Relaxed structures: Pm-3m BaNbO3(110) on C2/m AlWO4(20-1)

3 cells of BaNbO3(110) on 2 of AlWO4(20-1), with [1-10] along [010]; the film is strained by +2.8% and −1.2% in the plane and −0.2% along its normal. The learned potential PET-MAD placed the film on the substrate, for up to three pairs of terminations. DFT then relaxed up to 6 Å on each side of the interface, with the rest of the substrate held and the rest of the film rigid, and the same atoms of each slab alone.

The interface (28 Al, 12 Ba, 12 Nb, 148 O and 28 W atoms), relaxed in r2SCAN+rVV10:
228
Lattice="5.7096 0 0 0 12.6005 0 0 0 48" pbc="T T F"
O 0.003 0.028 6.75
O 2.857 6.328 6.75
O -0.001 6.24 7.001
O 2.854 12.54 7.001
O 1.408 1.936 8.126
O 4.301 1.933 8.125
O 1.464 4.305 8.12
O 4.245 4.303 8.12
W 1.528 6.264 8.143
W 4.185 6.264 8.139
O 1.446 8.233 8.125
O 4.263 8.236 8.126
O 1.391 10.604 8.12
O 4.318 10.605 8.12
W 1.33 12.564 8.139
W 4.383 12.565 8.143
Al 0 3.148 8.326
Al 2.855 9.448 8.326
Al 2.855 3.077 8.486
Al 0 9.378 8.486
O 0 6.297 9.496
O 2.855 12.597 9.496
O 2.853 6.253 9.621
O 5.708 12.553 9.621
O 5.707 3.159 10.098
O 2.853 9.459 10.098
O 2.856 3.108 10.271
O 0.001 9.408 10.271
Al 2.854 0.025 11.422
Al 5.709 6.325 11.422
O 1.387 1.226 11.514
O 4.321 1.225 11.515
O 1.399 5.04 11.517
O 4.31 5.04 11.518
O 1.466 7.525 11.515
O 4.242 7.527 11.514
O 1.456 11.34 11.518
O 4.254 11.34 11.517
W 1.299 3.134 11.585
W 4.411 3.133 11.584
Al 2.854 6.242 11.628
W 1.556 9.433 11.584
W 4.154 9.434 11.585
Al 5.709 12.543 11.628
O 2.855 3.146 12.864
O 0 9.446 12.864
O 0 3.112 13.052
O 2.855 9.412 13.052
O 2.855 0.006 13.353
O 0 6.307 13.353
O 2.855 6.273 13.542
O 0 12.573 13.542
Al 2.855 3.166 14.736
Al 0 9.466 14.736
O 1.448 1.886 14.845
O 4.261 1.886 14.845
O 1.407 4.386 14.835
O 4.303 4.386 14.835
W 1.302 6.286 14.84
W 4.407 6.286 14.84
O 1.407 8.186 14.845
O 4.303 8.186 14.845
O 1.448 10.686 14.835
O 4.261 10.686 14.835
W 1.552 12.586 14.84
W 4.157 12.586 14.84
Al 0 3.106 14.944
Al 2.855 9.406 14.944
O 0 -0.001 16.139
O 2.855 6.3 16.139
O 0 6.266 16.327
O 2.855 12.566 16.327
O 2.855 3.16 16.628
O 0 9.46 16.628
O 0 3.126 16.817
O 2.855 9.426 16.817
Al 0 0.02 18.012
Al 2.855 6.32 18.012
O 1.448 1.239 18.111
O 4.261 1.239 18.111
W 1.552 3.14 18.116
W 4.157 3.14 18.116
O 1.448 5.04 18.12
O 4.261 5.04 18.12
O 1.407 7.54 18.111
O 4.303 7.54 18.111
W 1.302 9.44 18.116
W 4.407 9.44 18.116
O 1.407 11.34 18.12
O 4.303 11.34 18.12
Al 0 6.26 18.22
Al 2.855 12.56 18.22
O 0 3.153 19.414
O 2.855 9.453 19.414
O 2.855 3.119 19.602
O 0 9.419 19.602
O 0 0.014 19.904
O 2.855 6.314 19.904
O 0 6.28 20.092
O 2.855 12.58 20.092
Al 0 3.173 21.287
Al 2.855 9.473 21.287
O 1.407 1.893 21.396
O 4.303 1.893 21.396
O 1.448 4.393 21.386
O 4.261 4.393 21.386
W 1.552 6.293 21.391
W 4.157 6.293 21.391
O 1.448 8.194 21.396
O 4.261 8.194 21.396
O 1.407 10.693 21.386
O 4.303 10.693 21.386
W 1.302 12.593 21.391
W 4.407 12.593 21.391
Al 2.855 3.113 21.495
Al 0 9.413 21.495
O 2.855 0.006 22.689
O 0 6.307 22.689
O 2.855 6.273 22.878
O 0 12.573 22.878
O 0 3.167 23.179
O 2.855 9.467 23.179
O 2.855 3.133 23.368
O 0 9.433 23.368
Al 2.859 0.036 24.572
Al 0 6.325 24.593
W 1.555 9.448 24.631
W 4.154 9.447 24.638
O 1.415 1.251 24.676
O 4.306 1.252 24.688
W 1.287 3.152 24.674
W 4.419 3.153 24.678
O 1.403 5.05 24.689
O 4.3 5.052 24.71
O 1.446 7.549 24.68
O 4.26 7.549 24.7
O 1.456 11.347 24.67
O 4.267 11.344 24.684
Al 2.847 6.262 24.84
Al 0.01 12.574 24.781
O 0.016 9.475 25.934
O 2.842 3.191 25.967
O 2.835 9.425 26.117
O 0.014 3.127 26.215
O 2.865 0.002 26.474
O 0.017 6.298 26.509
O 2.809 6.277 26.736
O 0.037 12.594 26.659
Al 5.7 9.499 27.714
Al 2.843 3.217 27.751
Al 2.891 9.404 27.872
W 4.16 0.009 27.975
O 4.327 8.253 27.981
O 4.282 10.637 28.047
W 1.596 12.574 27.977
O 4.176 1.95 28.078
W 1.221 6.306 28.057
W 4.466 6.3 28.057
O 1.463 10.627 28.106
O 1.539 1.952 28.176
Al 5.691 3.086 28.193
O 4.259 4.356 28.161
O 1.378 8.298 28.226
O 1.423 4.353 28.301
O 0.012 0.171 29.137
O 2.854 6.435 29.539
O 2.967 12.313 29.625
O 5.639 6.352 29.734
O 5.56 2.992 30.126
O 4.335 8.505 30.546
O 5.68 10.944 30.707
Ba 1.223 8.826 30.912
Nb 4.1 6.896 31.201
Ba 1.226 0.874 31.27
Ba 1.315 4.931 31.318
Nb 4.121 11.569 31.297
Nb 4.279 2.936 31.503
O 3.985 4.851 31.525
O 4.123 1.026 31.585
O 3.176 10.123 31.753
O 2.667 7.145 32.652
O 5.5 7.063 32.682
O 2.588 2.945 32.818
O 5.456 3.072 32.946
O 2.441 11.976 33.005
O 5.258 11.602 33.082
Ba 4.028 9.369 34.124
Nb 1.21 7.23 34.23
O 1.193 9.397 34.175
Nb 1.159 11.477 34.243
Nb 1.235 3.032 34.328
O 1.236 5.164 34.282
Ba 4.065 5.184 34.305
O 1.085 1.048 34.446
Ba 4.019 0.96 34.368
O 2.629 3.087 35.721
O 5.487 3.083 35.722
O 2.629 7.287 35.721
O 5.487 7.283 35.722
O 2.629 11.488 35.721
O 5.487 11.484 35.722
Ba 1.175 0.982 37.177
O 4.057 0.985 37.182
Nb 4.052 3.085 37.176
Ba 1.175 5.182 37.177
O 4.057 5.185 37.182
Nb 4.052 7.285 37.176
Ba 1.175 9.382 37.177
O 4.057 9.386 37.182
Nb 4.052 11.485 37.176
O 2.522 3.082 38.479
O 2.522 7.282 38.479
O 2.522 11.483 38.479
O 5.39 3.086 38.694
O 5.39 7.286 38.694
O 5.39 11.486 38.694
O 1.206 0.984 40.008
Nb 1.367 3.089 40.045
O 1.206 5.184 40.008
Nb 1.367 7.289 40.045
O 1.206 9.384 40.008
Nb 1.367 11.489 40.045
Ba 4.085 0.985 40.178
Ba 4.085 5.186 40.178
Ba 4.085 9.386 40.178
O 2.743 3.084 41.247
O 2.743 7.285 41.247
O 2.743 11.485 41.247

The strained slab of Pm-3m BaNbO3(110) alone (12 Ba, 12 Nb and 36 O atoms), relaxed in r2SCAN+rVV10:
60
Lattice="5.7096 0 0 0 12.6005 0 0 0 25.6" pbc="T T F"
O 5.596 3.109 7.309
O 5.596 7.31 7.308
O 5.597 11.51 7.309
Ba 1.222 1.005 8.372
Ba 1.222 5.205 8.371
Ba 1.222 9.405 8.372
O 4.017 1.012 8.515
Nb 4.213 3.099 8.504
O 4.017 5.212 8.514
Nb 4.213 7.3 8.504
O 4.017 9.412 8.514
Nb 4.213 11.5 8.504
O 2.513 3.109 9.809
O 2.512 7.309 9.809
O 2.513 11.509 9.809
O 5.341 3.113 10.076
O 5.341 7.313 10.076
O 5.341 11.514 10.076
O 1.204 1.01 11.333
O 1.204 5.21 11.333
O 1.204 9.41 11.333
Ba 4.039 1.008 11.38
Nb 1.203 3.11 11.352
Ba 4.038 5.209 11.379
Nb 1.203 7.31 11.352
Ba 4.038 9.409 11.38
Nb 1.203 11.51 11.352
O 2.636 3.112 12.798
O 5.494 3.108 12.8
O 2.636 7.312 12.798
O 5.494 7.308 12.8
O 2.636 11.512 12.798
O 5.494 11.508 12.8
Ba 1.182 1.006 14.255
O 4.064 1.01 14.26
Nb 4.058 3.11 14.254
Ba 1.182 5.207 14.255
O 4.064 5.21 14.26
Nb 4.058 7.31 14.254
Ba 1.182 9.407 14.255
O 4.064 9.41 14.26
Nb 4.058 11.51 14.254
O 2.529 3.107 15.556
O 2.529 7.307 15.556
O 2.529 11.507 15.556
O 5.397 3.11 15.772
O 5.397 7.31 15.772
O 5.397 11.511 15.772
O 1.212 1.008 17.086
Nb 1.374 3.114 17.123
O 1.212 5.208 17.086
Nb 1.374 7.314 17.123
O 1.212 9.409 17.086
Nb 1.374 11.514 17.123
Ba 4.092 1.01 17.256
Ba 4.092 5.21 17.256
Ba 4.092 9.41 17.256
O 2.75 3.109 18.325
O 2.75 7.309 18.325
O 2.75 11.509 18.325
